Relaxed structures from a DFT study of cyclo[C(CCH)CCHCHCH] adsorbed on Al/Ir-terminated IrAl(110)

They can include metastable forms and reference structures, such as a clean host or a free molecule. Learned potentials proposed many of the starting structures, and made any amorphous part.

A slab (Al32C7H4Ir32), relaxed in rev-vdW-DF2 with the first 32 atoms held:
75
Lattice="10.4141 0 0 -3.4714 9.8185 0 0 0 25" pbc="T T F"
Ir 0.868 1.227 6
Al 3.471 1.227 6
Ir 6.075 1.227 6
Al 8.678 1.227 6
Al 0 3.682 6
Ir 2.603 3.682 6
Al 5.207 3.682 6
Ir 7.81 3.682 6
Ir -0.868 6.136 6
Al 1.736 6.136 6
Ir 4.339 6.136 6
Al 6.943 6.136 6
Al -1.736 8.591 6
Ir 0.868 8.591 6
Al 3.471 8.591 6
Ir 6.075 8.591 6
Al 0 0 8.126
Ir 2.603 0 8.126
Al 5.207 0 8.126
Ir 7.81 0 8.126
Ir -0.868 2.455 8.126
Al 1.736 2.455 8.126
Ir 4.339 2.455 8.126
Al 6.943 2.455 8.126
Al -1.736 4.909 8.126
Ir 0.868 4.909 8.126
Al 3.471 4.909 8.126
Ir 6.075 4.909 8.126
Ir -2.603 7.364 8.126
Al 0 7.364 8.126
Ir 2.603 7.364 8.126
Al 5.207 7.364 8.126
Al 3.448 1.223 10.237
Ir 6.075 1.19 10.199
Ir 0.821 1.254 10.236
Ir 2.6 3.695 10.201
Ir 7.826 3.676 10.216
Ir 4.371 6.118 10.235
Ir -0.864 6.151 10.194
Ir 0.865 8.59 10.207
Ir 6.054 8.604 10.228
Al 8.661 1.208 10.262
Al 0.02 3.715 10.266
Al 5.205 3.682 10.291
Al 6.944 6.137 10.27
Al 1.75 6.151 10.253
Al -1.74 8.613 10.272
Al 3.466 8.571 10.284
Ir 2.602 0.044 12.276
Ir 4.25 2.416 12.254
Ir 9.483 2.491 12.292
Ir 0.9 4.973 12.274
Ir -2.611 7.381 12.262
Ir 2.59 7.356 12.284
Ir 7.825 0.1 12.391
Al 6.751 2.398 12.378
Ir 6.094 4.928 12.359
Al 1.692 2.483 12.505
Al 3.49 4.904 12.529
Al -1.673 5.015 12.454
Al -0.009 7.417 12.537
Al 5.181 7.381 12.48
Al 1.735 9.8 12.556
Al -3.389 9.793 12.655
C 8.247 3.109 13.835
C 7.156 3.951 13.937
C 8.865 0.642 14.121
C 9.027 2.101 14.503
H 6.686 4.034 14.927
C 6.304 9.784 14.976
H 6.401 8.701 15.051
C -0.44 2.182 15.58
C -0.012 0.903 15.865
H -0.141 3.103 16.076
H 0.708 0.634 16.637

A slab (Al32C7H4Ir32), relaxed in rev-vdW-DF2 with the first 32 atoms held:
75
Lattice="10.4141 0 0 -3.4714 9.8185 0 0 0 25" pbc="T T F"
Ir 0.868 1.227 6
Al 3.471 1.227 6
Ir 6.075 1.227 6
Al 8.678 1.227 6
Al 0 3.682 6
Ir 2.603 3.682 6
Al 5.207 3.682 6
Ir 7.81 3.682 6
Ir -0.868 6.136 6
Al 1.736 6.136 6
Ir 4.339 6.136 6
Al 6.943 6.136 6
Al -1.736 8.591 6
Ir 0.868 8.591 6
Al 3.471 8.591 6
Ir 6.075 8.591 6
Al 0 0 8.126
Ir 2.603 0 8.126
Al 5.207 0 8.126
Ir 7.81 0 8.126
Ir -0.868 2.455 8.126
Al 1.736 2.455 8.126
Ir 4.339 2.455 8.126
Al 6.943 2.455 8.126
Al -1.736 4.909 8.126
Ir 0.868 4.909 8.126
Al 3.471 4.909 8.126
Ir 6.075 4.909 8.126
Ir -2.603 7.364 8.126
Al 0 7.364 8.126
Ir 2.603 7.364 8.126
Al 5.207 7.364 8.126
Ir 0.85 1.233 10.217
Ir 6.081 1.227 10.206
Ir 2.59 3.718 10.224
Ir 7.8 3.655 10.211
Ir 4.349 6.129 10.209
Al 6.933 6.128 10.248
Ir -0.868 6.153 10.222
Ir 0.872 8.591 10.198
Ir 6.119 8.57 10.242
Al 3.477 1.23 10.269
Al 8.681 1.207 10.3
Al 0.022 3.675 10.281
Al 5.188 3.669 10.263
Al 1.741 6.147 10.282
Al -1.722 8.605 10.282
Al 3.474 8.596 10.267
Ir 4.37 2.447 12.287
Al 8.696 4.808 12.252
Ir 2.61 7.37 12.283
Ir -0.837 9.815 12.289
Ir 4.328 9.805 12.296
Ir -0.767 2.444 12.404
Ir 0.863 4.845 12.405
Ir 6.095 4.955 12.352
Ir 7.794 7.269 12.389
Al 1.829 2.417 12.455
Al 6.964 2.435 12.515
Al 3.476 4.912 12.53
Al 0.047 7.377 12.46
Al 5.134 7.407 12.468
Al -3.454 9.795 12.498
Al 1.748 9.817 12.563
C -0.408 4.415 14.021
C 7.965 5.968 13.989
C 6.594 6.276 13.975
C -0.355 3.051 14.579
C -1.632 4.998 14.603
H 0.603 2.589 14.836
H 6.033 6.67 14.833
C 8.953 2.9 15.523
C 8.217 4.043 15.545
H 8.779 2.005 16.12
H 7.296 4.222 16.098

A slab (Al32C7H4Ir32), relaxed in rev-vdW-DF2 with the first 32 atoms held:
75
Lattice="10.4141 0 0 -3.4714 9.8185 0 0 0 25" pbc="T T F"
Ir 0.868 1.227 6
Al 3.471 1.227 6
Ir 6.075 1.227 6
Al 8.678 1.227 6
Al 0 3.682 6
Ir 2.603 3.682 6
Al 5.207 3.682 6
Ir 7.81 3.682 6
Ir -0.868 6.136 6
Al 1.736 6.136 6
Ir 4.339 6.136 6
Al 6.943 6.136 6
Al -1.736 8.591 6
Ir 0.868 8.591 6
Al 3.471 8.591 6
Ir 6.075 8.591 6
Al 0 0 8.126
Ir 2.603 0 8.126
Al 5.207 0 8.126
Ir 7.81 0 8.126
Ir -0.868 2.455 8.126
Al 1.736 2.455 8.126
Ir 4.339 2.455 8.126
Al 6.943 2.455 8.126
Al -1.736 4.909 8.126
Ir 0.868 4.909 8.126
Al 3.471 4.909 8.126
Ir 6.075 4.909 8.126
Ir -2.603 7.364 8.126
Al 0 7.364 8.126
Ir 2.603 7.364 8.126
Al 5.207 7.364 8.126
Ir 0.883 1.216 10.211
Ir 6.099 1.221 10.212
Ir 2.597 3.687 10.2
Al 5.209 3.689 10.235
Ir 7.815 3.681 10.197
Ir -0.855 6.147 10.218
Ir 4.308 6.149 10.209
Ir 6.053 8.612 10.197
Al 3.46 1.236 10.296
Al 8.693 1.248 10.261
Al 0 3.682 10.255
Al 1.727 6.134 10.309
Al 6.933 6.118 10.251
Al -1.734 8.589 10.282
Ir 0.86 8.586 10.264
Al 3.462 8.597 10.262
Ir 7.754 7.335 12.232
Ir -0.868 2.475 12.272
Ir 4.368 2.538 12.263
Ir 0.84 4.861 12.293
Ir 6.06 4.859 12.273
Ir 2.466 0.032 12.364
Al 5.079 0.129 12.401
Al 5.271 7.271 12.444
Ir 2.712 7.402 12.38
Ir 4.288 9.785 12.363
Al 10.325 0.001 12.451
Al 6.962 2.444 12.543
Al 1.746 2.46 12.514
Al 3.451 4.926 12.537
Al 8.638 4.896 12.53
Al -0.043 7.224 12.642
C -0.073 8.648 14.046
C 2.398 8.564 14.042
C 3.793 8.611 14.016
C 1.24 9.101 14.578
H 4.407 8.224 14.839
C -1.038 9.391 14.785
H -2.082 9.108 14.899
C 4.474 0.258 15.617
C 3.12 0.447 15.72
H 5.251 0.769 16.184
H 2.623 1.133 16.405

A slab (Al32C7H4Ir32), relaxed in rev-vdW-DF2 with the first 32 atoms held:
75
Lattice="10.4141 0 0 -3.4714 9.8185 0 0 0 25" pbc="T T F"
Ir 0.868 1.227 6
Al 3.471 1.227 6
Ir 6.075 1.227 6
Al 8.678 1.227 6
Al 0 3.682 6
Ir 2.603 3.682 6
Al 5.207 3.682 6
Ir 7.81 3.682 6
Ir -0.868 6.136 6
Al 1.736 6.136 6
Ir 4.339 6.136 6
Al 6.943 6.136 6
Al -1.736 8.591 6
Ir 0.868 8.591 6
Al 3.471 8.591 6
Ir 6.075 8.591 6
Al 0 0 8.126
Ir 2.603 0 8.126
Al 5.207 0 8.126
Ir 7.81 0 8.126
Ir -0.868 2.455 8.126
Al 1.736 2.455 8.126
Ir 4.339 2.455 8.126
Al 6.943 2.455 8.126
Al -1.736 4.909 8.126
Ir 0.868 4.909 8.126
Al 3.471 4.909 8.126
Ir 6.075 4.909 8.126
Ir -2.603 7.364 8.126
Al 0 7.364 8.126
Ir 2.603 7.364 8.126
Al 5.207 7.364 8.126
Ir 0.864 1.229 10.2
Ir 6.072 1.223 10.246
Al -0.013 3.676 10.233
Ir 2.616 3.673 10.213
Ir 7.809 3.688 10.201
Ir -0.872 6.144 10.191
Ir 4.331 6.135 10.228
Al -1.726 8.607 10.242
Ir 0.872 8.578 10.211
Ir 6.054 8.607 10.205
Al 3.479 1.234 10.316
Al 8.67 1.23 10.313
Al 5.215 3.671 10.277
Al 1.708 6.141 10.278
Al 6.963 6.143 10.264
Al 3.455 8.597 10.289
Ir -0.832 2.482 12.287
Ir 0.787 4.849 12.255
Ir 6.156 4.859 12.283
Ir -2.556 7.432 12.255
Ir 2.545 7.44 12.346
Ir -0.91 9.816 12.291
Ir 4.46 2.563 12.422
Al 3.291 4.962 12.367
Al 5.321 7.325 12.366
Ir 4.272 9.755 12.407
Al 10.376 0.029 12.526
Al 5.115 0.064 12.501
Al 1.765 2.432 12.496
Al 7.027 2.411 12.517
Al -1.747 4.947 12.544
Al 0.008 7.348 12.538
C 4.885 5.114 13.909
C 3.809 7.417 13.99
C 4.175 3.941 14.051
C 4.76 6.475 14.488
C 4.232 8.76 14.495
H 3.538 3.741 14.925
H 3.468 9.43 14.905
C 5.725 7.187 15.314
C 5.413 8.527 15.322
H 6.566 6.711 15.817
H 5.924 9.296 15.9

A slab (Al32C7H4Ir32), relaxed in rev-vdW-DF2 with the first 32 atoms held:
75
Lattice="10.4141 0 0 -3.4714 9.8185 0 0 0 25" pbc="T T F"
Ir 0.868 1.227 6
Al 3.471 1.227 6
Ir 6.075 1.227 6
Al 8.678 1.227 6
Al 0 3.682 6
Ir 2.603 3.682 6
Al 5.207 3.682 6
Ir 7.81 3.682 6
Ir -0.868 6.136 6
Al 1.736 6.136 6
Ir 4.339 6.136 6
Al 6.943 6.136 6
Al -1.736 8.591 6
Ir 0.868 8.591 6
Al 3.471 8.591 6
Ir 6.075 8.591 6
Al 0 0 8.126
Ir 2.603 0 8.126
Al 5.207 0 8.126
Ir 7.81 0 8.126
Ir -0.868 2.455 8.126
Al 1.736 2.455 8.126
Ir 4.339 2.455 8.126
Al 6.943 2.455 8.126
Al -1.736 4.909 8.126
Ir 0.868 4.909 8.126
Al 3.471 4.909 8.126
Ir 6.075 4.909 8.126
Ir -2.603 7.364 8.126
Al 0 7.364 8.126
Ir 2.603 7.364 8.126
Al 5.207 7.364 8.126
Ir 0.865 1.223 10.246
Ir 6.076 1.219 10.229
Ir 2.61 3.682 10.201
Ir 7.833 3.668 10.205
Ir -0.864 6.133 10.2
Al 1.735 6.122 10.234
Ir 4.348 6.134 10.191
Al 6.955 6.151 10.242
Ir 0.856 8.6 10.213
Ir 6.061 8.59 10.21
Al 3.458 1.231 10.277
Al 8.689 1.213 10.289
Al 0.005 3.674 10.313
Al 5.207 3.703 10.264
Al -1.732 8.6 10.316
Al 3.485 8.566 10.278
Ir 4.266 2.514 12.283
Ir 0.881 4.952 12.287
Ir 6.124 4.977 12.255
Ir 2.574 7.267 12.255
Ir 7.823 7.323 12.291
Ir 4.431 9.787 12.346
Ir 2.666 0.149 12.421
Ir 9.509 2.369 12.407
Al 6.868 2.55 12.368
Al 1.845 9.666 12.367
Al 1.667 2.519 12.517
Al -1.697 4.882 12.527
Al 3.511 4.911 12.543
Al -0.031 7.383 12.495
Al 5.19 7.366 12.538
Al -3.38 9.752 12.5
C 4.93 1.401 13.909
C 7.459 1.151 13.989
C 4.059 0.342 14.051
C 6.254 1.735 14.49
C 8.585 1.994 14.498
H 9.474 1.494 14.9
H 0.609 9.492 14.925
C 6.606 2.878 15.318
C 7.974 3.029 15.326
H 5.88 3.514 15.823
H 8.53 3.765 15.906
